Relaxed structures from a DFT study of Ta(NMe2)5 adsorbed on bare Ru(0001)

They can include metastable forms and reference structures, such as a clean host or a free molecule. Learned potentials proposed many of the starting structures, and made any amorphous part.

A slab (C10H30N5Ru64Ta), relaxed in r2SCAN+rVV10 with the first 32 atoms held:
110
Lattice="10.788 0 0 -5.394 9.3427 0 0 0 30" pbc="T T F"
Ru 0 1.557 5
Ru 2.697 1.557 5
Ru 5.394 1.557 5
Ru 8.091 1.557 5
Ru -1.349 3.893 5
Ru 1.349 3.893 5
Ru 4.045 3.893 5
Ru 6.743 3.893 5
Ru -2.697 6.229 5
Ru 0 6.229 5
Ru 2.697 6.229 5
Ru 5.394 6.229 5
Ru -4.045 8.564 5
Ru -1.349 8.564 5
Ru 1.349 8.564 5
Ru 4.045 8.564 5
Ru 1.349 0.779 7.126
Ru 4.045 0.779 7.126
Ru 6.743 0.779 7.126
Ru 9.44 0.779 7.126
Ru 0 3.114 7.126
Ru 2.697 3.114 7.126
Ru 5.394 3.114 7.126
Ru 8.091 3.114 7.126
Ru -1.349 5.45 7.126
Ru 1.349 5.45 7.126
Ru 4.045 5.45 7.126
Ru 6.743 5.45 7.126
Ru -2.697 7.786 7.126
Ru 0 7.786 7.126
Ru 2.697 7.786 7.126
Ru 5.394 7.786 7.126
Ru 0.022 1.556 9.248
Ru 8.083 1.553 9.246
Ru -1.341 3.892 9.247
Ru 4.058 3.881 9.236
Ru 6.749 3.881 9.243
Ru -2.684 6.223 9.238
Ru 2.693 6.236 9.23
Ru 5.399 6.224 9.242
Ru -4.034 8.561 9.242
Ru -1.336 8.552 9.227
Ru 4.041 8.561 9.222
Ru 5.421 1.544 9.267
Ru 2.698 1.564 9.251
Ru 1.351 3.903 9.254
Ru 0.018 6.236 9.268
Ru 1.355 8.554 9.265
Ru 1.342 0.795 11.274
Ru 4.04 0.799 11.275
Ru 9.454 0.777 11.284
Ru 0.022 3.105 11.28
Ru 2.69 3.1 11.272
Ru 5.421 3.136 11.283
Ru 8.081 3.155 11.279
Ru -1.375 5.425 11.279
Ru 4.065 5.431 11.27
Ru 6.755 5.432 11.278
Ru -2.737 7.751 11.258
Ru 2.71 7.762 11.306
Ru 5.397 7.78 11.285
Ru 6.797 0.797 11.443
Ru 1.384 5.468 11.409
Ru -0.056 7.787 11.471
H 4.689 0.936 13.14
H -2.297 9.322 13.142
H 9.337 0.407 13.179
H 4.765 7.063 13.181
H 8.781 2.166 13.413
H 3.758 5.388 13.418
C 4.11 0.095 13.6
H 2.954 3.8 13.593
N 1.626 5.46 13.582
H -2.39 7.107 13.573
N -0.557 8.181 13.555
N 7.255 0.701 13.66
C 8.655 1.114 13.726
H -0.365 4.734 13.777
Ta 1.614 7.768 13.804
H 0.878 3.518 13.949
C 2.919 4.862 13.903
H 5.437 8.441 14.118
H 6.76 2.695 14.185
C 0.628 4.563 14.19
C -1.477 7.223 14.188
C 4.814 7.533 14.18
H -1.028 6.249 14.308
H 3.883 0.442 14.617
C 6.609 1.674 14.564
H 9.058 1.055 14.745
H 5.546 1.519 14.679
N 3.489 7.805 14.696
H 5.359 6.816 14.816
H 3.144 4.891 14.979
H -1.792 7.586 15.171
H 0.595 4.666 15.28
H 7.063 1.608 15.562
N 0.999 7.486 15.779
H -0.311 9.137 15.898
C 3.723 8.329 16.043
H 4.515 9.09 16.027
H 2.294 5.899 16.283
C 0.14 8.377 16.527
H 2.829 8.777 16.467
C 1.514 6.516 16.723
H 4.077 7.539 16.717
H 0.709 5.856 17.082
H -0.661 7.838 17.056
H 0.717 8.907 17.305
H 1.933 7.002 17.617

A slab (C10H30N5Ru64Ta), relaxed in r2SCAN+rVV10 with the first 32 atoms held:
110
Lattice="10.788 0 0 -5.394 9.3427 0 0 0 30" pbc="T T F"
Ru 0 1.557 5
Ru 2.697 1.557 5
Ru 5.394 1.557 5
Ru 8.091 1.557 5
Ru -1.349 3.893 5
Ru 1.349 3.893 5
Ru 4.045 3.893 5
Ru 6.743 3.893 5
Ru -2.697 6.229 5
Ru 0 6.229 5
Ru 2.697 6.229 5
Ru 5.394 6.229 5
Ru -4.045 8.564 5
Ru -1.349 8.564 5
Ru 1.349 8.564 5
Ru 4.045 8.564 5
Ru 1.349 0.779 7.126
Ru 4.045 0.779 7.126
Ru 6.743 0.779 7.126
Ru 9.44 0.779 7.126
Ru 0 3.114 7.126
Ru 2.697 3.114 7.126
Ru 5.394 3.114 7.126
Ru 8.091 3.114 7.126
Ru -1.349 5.45 7.126
Ru 1.349 5.45 7.126
Ru 4.045 5.45 7.126
Ru 6.743 5.45 7.126
Ru -2.697 7.786 7.126
Ru 0 7.786 7.126
Ru 2.697 7.786 7.126
Ru 5.394 7.786 7.126
Ru 5.405 1.547 9.244
Ru 8.095 1.547 9.235
Ru 2.706 1.556 9.247
Ru -1.33 3.898 9.231
Ru 4.048 3.889 9.236
Ru 6.751 3.889 9.245
Ru -2.678 6.225 9.221
Ru 2.699 6.217 9.228
Ru 5.398 6.224 9.24
Ru -4.051 8.565 9.247
Ru -1.326 8.559 9.247
Ru 4.06 8.573 9.249
Ru 0.013 1.568 9.256
Ru 1.343 3.901 9.266
Ru 0.007 6.216 9.264
Ru 1.337 8.552 9.267
Ru 1.335 0.77 11.279
Ru 4.066 0.817 11.278
Ru 6.727 0.797 11.283
Ru 9.453 0.762 11.273
Ru 2.727 3.092 11.278
Ru 5.38 3.1 11.279
Ru 8.077 3.093 11.271
Ru -1.355 5.431 11.305
Ru 4.09 5.419 11.256
Ru 6.745 5.445 11.289
Ru -2.703 7.788 11.282
Ru 2.714 7.807 11.277
Ru 5.408 7.803 11.272
Ru -0.028 3.129 11.413
Ru -0.048 7.801 11.443
Ru 1.412 5.45 11.467
H 2.123 7.915 13.136
H 7.349 4.764 13.16
H 3.684 6.903 13.175
H -2.583 7.489 13.204
H 8.343 3.119 13.383
H -1.986 9.231 13.415
H 9.108 1.512 13.591
N -0.313 3.143 13.582
H 3.688 4.682 13.607
N 1.898 5.824 13.559
C 2.669 7.054 13.608
N -0.489 7.735 13.659
C -1.879 8.18 13.739
H 1.653 2.357 13.806
Ta -0.283 5.463 13.798
C 9.164 2.576 13.886
H 0.373 1.183 13.98
C 7.296 5.264 14.147
H 6.688 6.18 14.06
H 5.444 0.383 14.155
C 0.652 2.222 14.211
C 2.776 4.838 14.21
H 2.287 3.884 14.335
C 0.191 8.706 14.542
H 2.878 7.404 14.629
H 1.253 8.534 14.638
N -2.169 5.521 14.672
H 6.731 4.569 14.791
H -2.266 8.142 14.765
H 8.916 2.63 14.956
H 3.089 5.199 15.195
H 0.678 2.339 15.3
H -0.246 8.657 15.549
N 0.305 5.177 15.781
H 1.63 6.815 15.899
C -2.41 6.049 16.016
H -3.196 6.816 15.992
H -1.01 3.605 16.28
H -1.516 6.49 16.448
C 1.167 6.063 16.529
C -0.228 4.216 16.724
H -2.777 5.262 16.688
H 0.567 3.549 17.092
H 1.96 5.519 17.067
H 0.591 6.603 17.302
H -0.649 4.71 17.612

A slab (C10H30N5Ru64Ta), relaxed in r2SCAN+rVV10 with the first 32 atoms held:
110
Lattice="10.788 0 0 -5.394 9.3427 0 0 0 30" pbc="T T F"
Ru 0 1.557 5
Ru 2.697 1.557 5
Ru 5.394 1.557 5
Ru 8.091 1.557 5
Ru -1.349 3.893 5
Ru 1.349 3.893 5
Ru 4.045 3.893 5
Ru 6.743 3.893 5
Ru -2.697 6.229 5
Ru 0 6.229 5
Ru 2.697 6.229 5
Ru 5.394 6.229 5
Ru -4.045 8.564 5
Ru -1.349 8.564 5
Ru 1.349 8.564 5
Ru 4.045 8.564 5
Ru 1.349 0.779 7.126
Ru 4.045 0.779 7.126
Ru 6.743 0.779 7.126
Ru 9.44 0.779 7.126
Ru 0 3.114 7.126
Ru 2.697 3.114 7.126
Ru 5.394 3.114 7.126
Ru 8.091 3.114 7.126
Ru -1.349 5.45 7.126
Ru 1.349 5.45 7.126
Ru 4.045 5.45 7.126
Ru 6.743 5.45 7.126
Ru -2.697 7.786 7.126
Ru 0 7.786 7.126
Ru 2.697 7.786 7.126
Ru 5.394 7.786 7.126
Ru -0.01 1.562 9.239
Ru 2.714 1.552 9.238
Ru 6.757 3.877 9.239
Ru -2.694 6.23 9.232
Ru 0.017 6.229 9.247
Ru 2.701 6.208 9.244
Ru 5.4 6.222 9.24
Ru -4.037 8.555 9.246
Ru -1.339 8.558 9.232
Ru 1.349 8.576 9.248
Ru 4.046 8.568 9.222
Ru 5.419 1.551 9.255
Ru 8.106 1.56 9.259
Ru -1.336 3.865 9.272
Ru 1.34 3.886 9.253
Ru 4.054 3.888 9.258
Ru 1.369 0.768 11.281
Ru 4.054 0.762 11.276
Ru 9.428 0.757 11.305
Ru 2.736 3.133 11.272
Ru 5.371 3.116 11.282
Ru 1.379 5.44 11.285
Ru 4.043 5.429 11.28
Ru -1.34 5.48 11.279
Ru 6.703 5.476 11.252
Ru -2.687 7.796 11.271
Ru -0.02 7.797 11.276
Ru 2.688 7.766 11.27
Ru 5.392 7.785 11.288
Ru 6.76 0.758 11.426
Ru 0.025 3.067 11.44
Ru 8.082 3.182 11.463
H 1.041 0.727 13.199
H -0.956 5.033 13.16
H -2.615 5.854 13.22
H 4.529 7.943 13.176
H 2.244 2.122 13.4
H 2.608 7.993 13.366
N 6.931 0.493 13.591
N 8.148 3.762 13.554
H 6.273 4.754 13.611
C -1.971 5.051 13.636
H 0.833 7.827 13.586
C 1.284 1.684 13.73
N 0.198 2.659 13.658
Ta 8.923 1.689 13.801
H 5.249 1.777 13.857
C 1.723 8.416 13.877
H 4.9 0.074 14.003
H 1.646 4.128 14.147
H 6.084 8.101 14.072
C 5.652 0.842 14.241
C 6.845 4.009 14.192
C 4.986 8.159 14.16
H 6.254 3.108 14.256
C 0.699 3.731 14.542
N 9.929 0.091 14.677
H 0.015 4.559 14.652
H -1.774 5.383 14.664
H 1.455 1.333 14.755
H 4.676 7.326 14.813
H 1.906 8.219 14.944
H 6.981 4.409 15.202
H 5.751 0.903 15.329
H 0.891 3.323 15.544
N 8.383 2.054 15.783
H -1.66 4.024 15.911
C 10.51 0.158 16.02
H -4.611 9.215 15.995
H 7.695 0.122 16.277
H -0.352 1.154 16.448
C 8.711 3.243 16.537
C 7.824 1.105 16.723
H 4.628 8.787 16.696
H 6.846 1.452 17.092
H 7.839 3.651 17.073
H -1.323 3.015 17.311
H 8.462 0.99 17.611

A slab (C10H30N5Ru64Ta), relaxed in r2SCAN+rVV10 with the first 32 atoms held:
110
Lattice="10.788 0 0 -5.394 9.3427 0 0 0 30" pbc="T T F"
Ru 0 1.557 5
Ru 2.697 1.557 5
Ru 5.394 1.557 5
Ru 8.091 1.557 5
Ru -1.349 3.893 5
Ru 1.349 3.893 5
Ru 4.045 3.893 5
Ru 6.743 3.893 5
Ru -2.697 6.229 5
Ru 0 6.229 5
Ru 2.697 6.229 5
Ru 5.394 6.229 5
Ru -4.045 8.564 5
Ru -1.349 8.564 5
Ru 1.349 8.564 5
Ru 4.045 8.564 5
Ru 1.349 0.779 7.126
Ru 4.045 0.779 7.126
Ru 6.743 0.779 7.126
Ru 9.44 0.779 7.126
Ru 0 3.114 7.126
Ru 2.697 3.114 7.126
Ru 5.394 3.114 7.126
Ru 8.091 3.114 7.126
Ru -1.349 5.45 7.126
Ru 1.349 5.45 7.126
Ru 4.045 5.45 7.126
Ru 6.743 5.45 7.126
Ru -2.697 7.786 7.126
Ru 0 7.786 7.126
Ru 2.697 7.786 7.126
Ru 5.394 7.786 7.126
Ru 2.706 1.554 9.24
Ru 5.407 1.55 9.248
Ru 8.097 1.556 9.243
Ru -1.341 3.891 9.24
Ru 4.055 3.896 9.242
Ru 0.005 6.224 9.246
Ru 5.396 6.223 9.246
Ru -4.038 8.558 9.242
Ru 1.357 8.559 9.248
Ru 4.057 8.56 9.249
Ru 0.009 1.554 9.25
Ru 1.36 3.885 9.252
Ru 6.751 3.886 9.257
Ru -2.683 6.221 9.253
Ru 2.711 6.222 9.258
Ru -1.338 8.557 9.255
Ru 1.354 0.775 11.298
Ru 4.045 0.758 11.287
Ru 6.745 0.779 11.293
Ru 9.45 0.802 11.288
Ru -0.008 3.095 11.295
Ru 2.703 3.107 11.286
Ru 5.395 3.104 11.307
Ru 8.112 3.1 11.297
Ru -1.346 5.449 11.29
Ru 1.354 5.437 11.324
Ru 4.053 5.443 11.29
Ru 6.745 5.453 11.325
Ru -2.678 7.798 11.295
Ru -0.014 7.795 11.295
Ru 2.707 7.798 11.313
Ru 5.405 7.797 11.286
H 1.155 4.925 13.295
H 6.878 5.898 13.333
H 2.753 8.112 13.521
H 5.306 2.658 13.678
H 3.567 2.989 13.811
H 4.496 7.814 13.752
H 6.438 4.345 14.135
H 1.58 6.499 14.077
C 6.756 5.362 14.33
C 1.262 5.484 14.283
C 3.599 8.15 14.274
C 4.437 2.666 14.387
H 1.414 2.909 14.443
H -4.176 7.936 14.434
H 3.7 9.223 14.504
H 4.297 1.611 14.671
H -3.009 5.362 14.733
H 0.232 5.492 14.669
N 2.167 4.772 15.135
N 5.837 6.092 15.153
C 1.616 3.444 15.385
N 3.332 7.347 15.422
C 6.384 7.424 15.384
N 4.662 3.525 15.513
H 1.329 8.034 15.622
H 6.668 2.88 15.79
Ta 3.997 5.438 15.784
H 0.657 3.531 15.913
H -3.459 7.349 15.938
H 5.69 8.045 15.948
H 2.297 2.841 15.982
C 2.251 7.92 16.211
C 5.728 2.993 16.35
H 2.528 8.922 16.569
H 5.457 1.997 16.727
H 2.026 7.292 17.074
H 5.918 3.649 17.201
N 3.97 5.476 17.749
H 2.486 4.002 17.927
H 5.451 6.955 17.919
C 3.115 4.63 18.556
C 4.806 6.346 18.551
H 3.712 3.976 19.208
H 2.46 5.233 19.199
H 5.445 5.762 19.228
H 4.195 7.019 19.168

A slab (C10H30N5Ru64Ta), relaxed in r2SCAN+rVV10 with the first 32 atoms held:
110
Lattice="10.788 0 0 -5.394 9.3427 0 0 0 30" pbc="T T F"
Ru 0 1.557 5
Ru 2.697 1.557 5
Ru 5.394 1.557 5
Ru 8.091 1.557 5
Ru -1.349 3.893 5
Ru 1.349 3.893 5
Ru 4.045 3.893 5
Ru 6.743 3.893 5
Ru -2.697 6.229 5
Ru 0 6.229 5
Ru 2.697 6.229 5
Ru 5.394 6.229 5
Ru -4.045 8.564 5
Ru -1.349 8.564 5
Ru 1.349 8.564 5
Ru 4.045 8.564 5
Ru 1.349 0.779 7.126
Ru 4.045 0.779 7.126
Ru 6.743 0.779 7.126
Ru 9.44 0.779 7.126
Ru 0 3.114 7.126
Ru 2.697 3.114 7.126
Ru 5.394 3.114 7.126
Ru 8.091 3.114 7.126
Ru -1.349 5.45 7.126
Ru 1.349 5.45 7.126
Ru 4.045 5.45 7.126
Ru 6.743 5.45 7.126
Ru -2.697 7.786 7.126
Ru 0 7.786 7.126
Ru 2.697 7.786 7.126
Ru 5.394 7.786 7.126
Ru 0.011 1.555 9.244
Ru 5.387 1.564 9.241
Ru 8.113 1.563 9.245
Ru -1.338 3.884 9.24
Ru 6.749 3.886 9.235
Ru 0.013 6.227 9.221
Ru 2.704 6.215 9.242
Ru 5.394 6.218 9.241
Ru 1.356 8.542 9.239
Ru -1.334 8.566 9.238
Ru 4.054 8.563 9.231
Ru 2.722 1.563 9.263
Ru 1.369 3.894 9.252
Ru 4.04 3.891 9.261
Ru -2.697 6.222 9.256
Ru -4.041 8.563 9.267
Ru 1.343 0.762 11.287
Ru 6.789 0.807 11.26
Ru 9.451 0.795 11.274
Ru -0.018 3.099 11.27
Ru 5.424 3.101 11.273
Ru 8.097 3.1 11.278
Ru -1.331 5.429 11.287
Ru 6.751 5.435 11.279
Ru -2.721 7.764 11.272
Ru -0.004 7.824 11.349
Ru 2.695 7.804 11.275
Ru 5.391 7.809 11.278
Ru 4.103 0.716 11.357
Ru 2.698 3.078 11.44
Ru 1.344 5.497 11.361
Ru 4.076 5.472 11.407
N -0.582 8.91 13.091
H -1.025 5.716 13.21
H 6.589 0.742 13.395
H -2.41 7.849 13.444
H 1.688 0.865 13.454
N 4.292 5.685 13.534
H 6.412 5.791 13.475
H 5.118 7.658 13.451
H 0.443 2.154 13.622
H -1.66 4.032 13.609
N 2.452 2.837 13.662
H 5.776 4.15 13.67
Ta 2.118 4.886 13.714
H 3.345 7.595 13.665
C 5.935 0.019 13.919
C 4.281 7.093 13.935
H 4.047 1.522 13.958
C 1.431 1.831 13.95
C -1.096 4.906 13.978
C 5.601 5.188 13.956
C -1.553 8.288 13.988
H 1.163 8.516 14.228
H 4.438 3.192 14.298
C 3.662 2.443 14.391
N 0.227 4.582 14.443
H -1.09 7.482 14.566
H -1.964 9.019 14.697
H 5.583 0.538 14.823
H -1.703 5.359 14.781
H 1.392 1.605 15.026
H 5.758 5.304 15.039
H 4.431 7.205 15.016
H 3.434 2.293 15.457
N 2.35 5.741 15.582
H -0.568 3.069 15.681
H 0.547 6.803 15.655
C 0.072 3.959 15.755
H 4.092 4.653 16.047
H 1.033 3.658 16.171
C 1.451 6.656 16.244
H 1.92 7.643 16.395
H -0.409 4.643 16.466
C 3.413 5.38 16.49
H 4.011 6.243 16.828
H 1.161 6.29 17.242
H 2.995 4.922 17.402

A slab (C10H30N5Ru64Ta), relaxed in rev-vdW-DF2 with the first 32 atoms held:
110
Lattice="10.8452 0 0 -5.4226 9.3922 0 0 0 30.159" pbc="T T F"
Ru 0 1.565 5.027
Ru 2.711 1.565 5.027
Ru 5.423 1.565 5.027
Ru 8.134 1.565 5.027
Ru -1.356 3.914 5.027
Ru 1.356 3.914 5.027
Ru 4.066 3.914 5.027
Ru 6.779 3.914 5.027
Ru -2.711 6.262 5.027
Ru 0 6.262 5.027
Ru 2.711 6.262 5.027
Ru 5.423 6.262 5.027
Ru -4.066 8.609 5.027
Ru -1.356 8.609 5.027
Ru 1.356 8.609 5.027
Ru 4.066 8.609 5.027
Ru 1.356 0.783 7.164
Ru 4.066 0.783 7.164
Ru 6.779 0.783 7.164
Ru 9.49 0.783 7.164
Ru 0 3.131 7.164
Ru 2.711 3.131 7.164
Ru 5.423 3.131 7.164
Ru 8.134 3.131 7.164
Ru -1.356 5.479 7.164
Ru 1.356 5.479 7.164
Ru 4.066 5.479 7.164
Ru 6.779 5.479 7.164
Ru -2.711 7.827 7.164
Ru 0 7.827 7.164
Ru 2.711 7.827 7.164
Ru 5.423 7.827 7.164
Ru 0.021 1.565 9.296
Ru 2.71 1.574 9.296
Ru 5.45 1.553 9.314
Ru 8.125 1.562 9.296
Ru -1.349 3.913 9.292
Ru 1.358 3.925 9.303
Ru 4.078 3.903 9.283
Ru 6.784 3.901 9.288
Ru -2.696 6.256 9.284
Ru 0.018 6.272 9.319
Ru 2.706 6.271 9.281
Ru 5.425 6.258 9.286
Ru -4.056 8.607 9.288
Ru -1.343 8.597 9.275
Ru 1.36 8.601 9.317
Ru 4.06 8.604 9.272
Ru 1.348 0.793 11.336
Ru 4.062 0.807 11.331
Ru 9.508 0.775 11.345
Ru 0.02 3.122 11.34
Ru 2.705 3.12 11.333
Ru 5.447 3.157 11.344
Ru 8.124 3.177 11.339
Ru -1.382 5.454 11.34
Ru 4.091 5.464 11.328
Ru 6.787 5.465 11.338
Ru -2.759 7.791 11.32
Ru 5.431 7.82 11.337
Ru 2.725 7.797 11.375
Ru 6.841 0.801 11.509
Ru 1.386 5.502 11.476
Ru -0.051 7.831 11.548
H 3.164 0.099 13.146
H 9.397 0.312 13.22
H 4.825 0.981 13.199
H 4.735 7.051 13.32
H 8.899 2.112 13.461
H 3.712 5.336 13.548
C 4.182 0.171 13.643
H -2.451 7.241 13.595
N -0.576 8.268 13.632
N 7.325 0.687 13.731
H 2.846 3.775 13.711
N 1.575 5.489 13.666
C 8.743 1.057 13.777
H -0.464 4.872 13.828
Ta 1.586 7.791 13.904
H 0.718 3.57 13.97
C 2.842 4.845 14.026
C 0.523 4.63 14.242
H 6.889 2.704 14.27
C -1.559 7.359 14.256
C 4.775 7.477 14.343
H 5.444 8.364 14.324
H -1.146 6.369 14.442
H 3.916 0.534 14.655
C 6.718 1.679 14.651
H 9.166 0.986 14.797
H 5.645 1.549 14.787
N 3.449 7.804 14.838
H 5.273 6.716 14.982
H 3.034 4.868 15.118
H -1.923 7.776 15.21
H 0.49 4.701 15.344
H 7.192 1.597 15.648
N 0.93 7.54 15.878
H -0.368 9.217 15.986
C 3.672 8.345 16.184
H 4.476 9.106 16.168
H 2.217 5.936 16.401
C 0.055 8.432 16.616
H 2.771 8.806 16.599
C 1.42 6.554 16.828
H 4.022 7.553 16.874
H -0.775 7.89 17.116
H 0.597 5.887 17.157
H 0.622 8.941 17.427
H 1.815 7.031 17.747

A slab (C10H30N5Ru64Ta), relaxed in vdW-DF2 with the first 32 atoms held:
110
Lattice="11.1785 0 0 -5.5893 9.6809 0 0 0 31.086" pbc="T T F"
Ru 0 1.613 5.181
Ru 2.795 1.613 5.181
Ru 5.589 1.613 5.181
Ru 8.384 1.613 5.181
Ru -1.398 4.034 5.181
Ru 1.398 4.034 5.181
Ru 4.191 4.034 5.181
Ru 6.987 4.034 5.181
Ru -2.795 6.455 5.181
Ru 0 6.455 5.181
Ru 2.795 6.455 5.181
Ru 5.589 6.455 5.181
Ru -4.191 8.874 5.181
Ru -1.398 8.874 5.181
Ru 1.398 8.874 5.181
Ru 4.191 8.874 5.181
Ru 1.398 0.807 7.384
Ru 4.191 0.807 7.384
Ru 6.987 0.807 7.384
Ru 9.782 0.807 7.384
Ru 0 3.227 7.384
Ru 2.795 3.227 7.384
Ru 5.589 3.227 7.384
Ru 8.384 3.227 7.384
Ru -1.398 5.647 7.384
Ru 1.398 5.647 7.384
Ru 4.191 5.647 7.384
Ru 6.987 5.647 7.384
Ru -2.795 8.068 7.384
Ru 0 8.068 7.384
Ru 2.795 8.068 7.384
Ru 5.589 8.068 7.384
Ru 0.012 1.595 9.569
Ru 2.815 1.606 9.579
Ru 5.607 1.587 9.575
Ru 8.38 1.596 9.573
Ru -1.399 4.047 9.577
Ru 1.415 4.028 9.563
Ru 4.187 4.024 9.572
Ru 6.989 4.031 9.555
Ru -2.78 6.449 9.561
Ru 0.034 6.467 9.626
Ru 2.779 6.469 9.58
Ru 5.606 6.458 9.557
Ru -4.189 8.876 9.573
Ru -1.364 8.871 9.598
Ru 1.409 8.884 9.615
Ru 4.168 8.87 9.572
Ru -0.052 3.191 11.644
Ru 4.244 5.683 11.644
Ru 1.406 0.778 11.677
Ru 4.191 0.815 11.695
Ru 9.78 0.773 11.687
Ru 5.583 3.256 11.652
Ru 8.385 3.272 11.654
Ru -1.426 5.638 11.678
Ru 7.003 5.658 11.682
Ru -2.833 8.058 11.672
Ru 5.597 8.078 11.675
Ru 2.763 3.225 11.76
Ru 1.452 5.541 11.79
Ru 2.761 8.087 11.77
Ru -0.022 8.061 11.905
Ru 7.026 0.912 12.097
N 2.105 4.14 13.639
H 0.169 3.203 13.845
H 5.915 3.384 13.976
H 3.999 7.128 14.009
H 4.008 4.984 14.101
N -0.235 7.913 14.166
N 7.054 1.61 14.261
H 8.356 3.305 14.262
H -0.954 5.908 14.323
H -2.368 8 14.266
C 1.072 3.426 14.432
H -1.579 9.57 14.419
H 9.181 1.756 14.507
H 4.955 1.97 14.459
H 0.8 6.09 14.457
H 5.28 8.26 14.457
Ta 1.504 9.171 14.47
C 5.902 2.481 14.611
C 3.141 4.562 14.609
C 8.284 2.321 14.746
C -0.149 6.539 14.729
C -1.497 8.518 14.694
H 1.459 2.47 14.812
C 4.373 7.744 14.817
H 3.482 3.705 15.209
N 3.352 8.703 15.25
H 0.744 4.029 15.292
H 2.746 5.314 15.309
H 5.98 2.831 15.647
H 4.672 7.09 15.652
H 8.219 2.478 15.831
H -0.255 6.563 15.82
H -1.536 8.426 15.785
H 10.403 0.325 16.087
C 3.918 9.45 16.404
H 5.038 1.231 16.54
N 0.861 9.313 16.482
H 8.792 0.47 16.823
H 1.839 7.47 16.95
C 5.607 0.596 17.209
H 4.228 8.754 17.194
C 1.207 8.222 17.422
H 4.881 0.071 17.846
H 0.304 7.725 17.803
H 6.205 1.241 17.874
H 1.747 8.617 18.297

A slab (C10H30N5Ru64Ta), relaxed in rev-vdW-DF2 with the first 32 atoms held:
110
Lattice="10.8452 0 0 -5.4226 9.3922 0 0 0 30.159" pbc="T T F"
Ru 0 1.565 5.027
Ru 2.711 1.565 5.027
Ru 5.423 1.565 5.027
Ru 8.134 1.565 5.027
Ru -1.356 3.914 5.027
Ru 1.356 3.914 5.027
Ru 4.066 3.914 5.027
Ru 6.779 3.914 5.027
Ru -2.711 6.262 5.027
Ru 0 6.262 5.027
Ru 2.711 6.262 5.027
Ru 5.423 6.262 5.027
Ru -4.066 8.609 5.027
Ru -1.356 8.609 5.027
Ru 1.356 8.609 5.027
Ru 4.066 8.609 5.027
Ru 1.356 0.783 7.164
Ru 4.066 0.783 7.164
Ru 6.779 0.783 7.164
Ru 9.49 0.783 7.164
Ru 0 3.131 7.164
Ru 2.711 3.131 7.164
Ru 5.423 3.131 7.164
Ru 8.134 3.131 7.164
Ru -1.356 5.479 7.164
Ru 1.356 5.479 7.164
Ru 4.066 5.479 7.164
Ru 6.779 5.479 7.164
Ru -2.711 7.827 7.164
Ru 0 7.827 7.164
Ru 2.711 7.827 7.164
Ru 5.423 7.827 7.164
Ru 0.01 1.565 9.29
Ru 2.736 1.572 9.313
Ru 5.414 1.574 9.289
Ru 8.155 1.571 9.29
Ru -1.346 3.904 9.286
Ru 1.375 3.915 9.304
Ru 4.059 3.912 9.312
Ru 6.781 3.907 9.282
Ru 2.717 6.248 9.293
Ru -2.712 6.255 9.3
Ru 0.014 6.261 9.271
Ru 5.42 6.251 9.29
Ru -4.062 8.61 9.31
Ru -1.343 8.613 9.286
Ru 1.362 8.588 9.286
Ru 4.071 8.607 9.279
Ru 1.348 0.762 11.343
Ru 6.826 0.814 11.317
Ru 9.501 0.796 11.336
Ru -0.02 3.114 11.331
Ru 5.452 3.12 11.337
Ru 8.135 3.12 11.339
Ru -1.342 5.459 11.343
Ru 6.789 5.466 11.336
Ru -2.744 7.804 11.329
Ru 2.706 7.846 11.338
Ru 5.424 7.854 11.335
Ru 4.122 0.718 11.424
Ru 1.349 5.522 11.426
Ru -0.004 7.866 11.412
Ru 2.704 3.098 11.509
Ru 4.094 5.502 11.48
N -0.574 8.954 13.163
H -1.02 5.734 13.275
H 6.634 0.752 13.445
H 5.096 7.721 13.541
H -2.406 7.888 13.522
H 1.671 0.885 13.562
N 4.297 5.729 13.617
H 6.422 5.854 13.588
H 0.435 2.195 13.717
N 2.46 2.859 13.738
H -1.641 4.034 13.68
H 3.314 7.633 13.733
H 5.798 4.2 13.781
Ta 2.129 4.918 13.805
C 5.974 0.032 13.986
H 4.027 1.5 14.023
C 4.26 7.141 14.022
C 1.427 1.865 14.052
C -1.095 4.926 14.057
C 5.608 5.243 14.066
C -1.54 8.325 14.07
H 4.483 3.174 14.315
H 1.179 8.581 14.315
C 3.681 2.448 14.449
N 0.229 4.624 14.55
H -1.067 7.512 14.645
H -1.949 9.058 14.793
H 5.618 0.574 14.886
H -1.73 5.378 14.851
H 1.393 1.661 15.141
H 4.392 7.255 15.115
H 5.744 5.362 15.159
H 3.474 2.325 15.531
N 2.367 5.75 15.695
H 0.586 6.87 15.746
H -0.583 3.112 15.792
C 0.055 4.014 15.871
H 4.087 4.61 16.172
H 1.016 3.721 16.311
C 1.487 6.696 16.348
H 1.987 7.677 16.502
H -0.452 4.705 16.571
C 3.425 5.369 16.608
H 4.053 6.225 16.937
H 1.175 6.34 17.352
H 2.991 4.933 17.535
